Relaxed structures: Ni(001) on VN(001) (rock salt structure)

The metal film is strained to fit the substrate, and the learned potential PET-MAD placed it. DFT then relaxed the substrate's upper half and the film's two nearest planes, with the rest of the film rigid.

The substrate's slab alone (36 N and 36 V atoms), relaxed in r2SCAN+rVV10:
72
Lattice="8.682 0 0 0 8.682 0 0 0 24.6431" pbc="T T F"
N 0.011 2.893 5.5
N 2.905 2.893 5.5
N 5.799 2.893 5.5
N 0.011 5.787 5.5
N 2.905 5.787 5.5
N 5.799 5.787 5.5
N 0.011 8.681 5.5
N 2.905 8.681 5.5
N 5.799 8.681 5.5
V 1.461 1.445 5.735
V 4.355 1.445 5.735
V 7.249 1.445 5.735
V 1.461 4.339 5.735
V 4.355 4.339 5.735
V 7.249 4.339 5.735
V 1.461 7.233 5.735
V 4.355 7.233 5.735
V 7.249 7.233 5.735
V 0 0 7.63
V 2.894 0 7.63
V 5.788 0 7.63
N 1.447 1.447 7.63
N 4.341 1.447 7.63
N 7.235 1.447 7.63
V 0 2.894 7.63
V 2.894 2.894 7.63
V 5.788 2.894 7.63
N 1.447 4.341 7.63
N 4.341 4.341 7.63
N 7.235 4.341 7.63
V 0 5.788 7.63
V 2.894 5.788 7.63
V 5.788 5.788 7.63
N 1.447 7.235 7.63
N 4.341 7.235 7.63
N 7.235 7.235 7.63
N 8.679 0.01 9.712
N 2.917 2.902 9.717
N 5.795 2.885 9.71
N 8.674 2.893 9.705
N 0.021 5.768 9.709
N 2.898 5.787 9.703
N 5.782 5.809 9.707
N 2.881 8.679 9.712
N 5.81 8.68 9.706
V 4.34 1.433 9.801
V 7.24 1.45 9.823
V 1.46 1.456 9.798
V 1.457 4.31 9.809
V 4.387 4.36 9.805
V 7.232 4.36 9.793
V 1.421 7.229 9.791
V 7.257 7.205 9.784
V 4.336 7.274 9.799
V 5.854 0.023 11.625
V 8.654 0.096 11.626
V 5.791 2.789 11.626
V 8.616 2.888 11.625
V 2.821 2.977 11.637
V 5.692 5.721 11.629
V 0.115 5.85 11.633
V 2.895 5.773 11.611
V 2.96 8.606 11.637
N 7.214 4.362 11.825
N 7.26 7.219 11.822
N 4.317 1.425 11.859
N 1.467 1.468 11.853
N 4.333 4.294 11.886
N 1.409 4.352 11.902
N 4.379 7.217 11.88
N 1.463 7.279 11.874
N 7.236 1.456 11.96

The substrate's slab alone (36 N and 36 V atoms), relaxed in r2SCAN+rVV10:
72
Lattice="8.682 0 0 0 8.682 0 0 0 24.6431" pbc="T T F"
N 0.011 2.893 5.5
N 2.905 2.893 5.5
N 5.799 2.893 5.5
N 0.011 5.787 5.5
N 2.905 5.787 5.5
N 5.799 5.787 5.5
N 0.011 8.681 5.5
N 2.905 8.681 5.5
N 5.799 8.681 5.5
V 1.461 1.445 5.735
V 4.355 1.445 5.735
V 7.249 1.445 5.735
V 1.461 4.339 5.735
V 4.355 4.339 5.735
V 7.249 4.339 5.735
V 1.461 7.233 5.735
V 4.355 7.233 5.735
V 7.249 7.233 5.735
V 0 0 7.63
V 2.894 0 7.63
V 5.788 0 7.63
N 1.447 1.447 7.63
N 4.341 1.447 7.63
N 7.235 1.447 7.63
V 0 2.894 7.63
V 2.894 2.894 7.63
V 5.788 2.894 7.63
N 1.447 4.341 7.63
N 4.341 4.341 7.63
N 7.235 4.341 7.63
V 0 5.788 7.63
V 2.894 5.788 7.63
V 5.788 5.788 7.63
N 1.447 7.235 7.63
N 4.341 7.235 7.63
N 7.235 7.235 7.63
N 0.023 0.001 9.709
N 2.916 0 9.709
N 5.809 0.002 9.709
N 0.021 2.895 9.709
N 2.916 2.895 9.709
N 5.811 2.895 9.709
N 0.023 5.788 9.709
N 2.916 5.79 9.709
N 5.81 5.788 9.709
V 1.474 1.45 9.797
V 4.365 1.449 9.798
V 7.262 1.445 9.797
V 1.475 4.34 9.797
V 4.366 4.341 9.798
V 7.261 4.345 9.798
V 1.471 7.236 9.798
V 4.37 7.236 9.797
V 7.261 7.236 9.798
V 2.884 2.889 11.63
V 5.775 2.891 11.629
V 8.671 2.89 11.629
V 2.883 5.784 11.629
V 5.778 5.783 11.63
V 8.669 5.785 11.63
V 2.881 8.68 11.629
V 5.777 8.678 11.63
V 8.672 8.676 11.63
N 1.444 1.444 11.874
N 4.339 1.443 11.874
N 7.232 1.444 11.872
N 1.444 4.338 11.872
N 4.338 4.338 11.874
N 7.233 4.337 11.873
N 1.445 7.231 11.873
N 4.338 7.231 11.872
N 7.232 7.232 11.874

The strained film alone (52 Ni atoms), relaxed in r2SCAN+rVV10:
52
Lattice="8.682 0 0 0 8.682 0 0 0 24.6431" pbc="T T F"
Ni 0.071 0.358 14.046
Ni 3.411 1.026 14.046
Ni 6.75 1.694 14.046
Ni 1.407 2.362 14.046
Ni 4.746 3.03 14.046
Ni 8.086 3.698 14.046
Ni 2.743 4.365 14.046
Ni 6.082 5.033 14.046
Ni 0.739 5.701 14.046
Ni 4.079 6.369 14.046
Ni 7.418 7.037 14.046
Ni 2.075 7.705 14.046
Ni 5.414 8.373 14.046
Ni 7.084 0.024 15.758
Ni 1.741 0.692 15.758
Ni 5.08 1.36 15.758
Ni 8.419 2.028 15.758
Ni 3.077 2.696 15.758
Ni 6.416 3.364 15.758
Ni 1.073 4.032 15.758
Ni 4.412 4.699 15.758
Ni 7.752 5.367 15.758
Ni 2.409 6.035 15.758
Ni 5.748 6.703 15.758
Ni 0.405 7.371 15.758
Ni 3.745 8.039 15.758
Ni 0.071 0.358 17.556
Ni 3.41 1.026 17.556
Ni 6.749 1.694 17.556
Ni 1.406 2.361 17.556
Ni 4.746 3.029 17.556
Ni 8.085 3.697 17.556
Ni 2.742 4.365 17.556
Ni 6.082 5.033 17.556
Ni 0.739 5.7 17.556
Ni 4.078 6.368 17.556
Ni 7.417 7.036 17.556
Ni 2.074 7.704 17.556
Ni 5.414 8.372 17.556
Ni 7.083 0.024 19.289
Ni 1.74 0.692 19.289
Ni 5.08 1.359 19.289
Ni 8.419 2.027 19.289
Ni 3.076 2.695 19.289
Ni 6.415 3.363 19.289
Ni 1.073 4.031 19.289
Ni 4.412 4.699 19.289
Ni 7.751 5.367 19.289
Ni 2.408 6.034 19.289
Ni 5.747 6.702 19.289
Ni 0.405 7.37 19.289
Ni 3.744 8.038 19.289
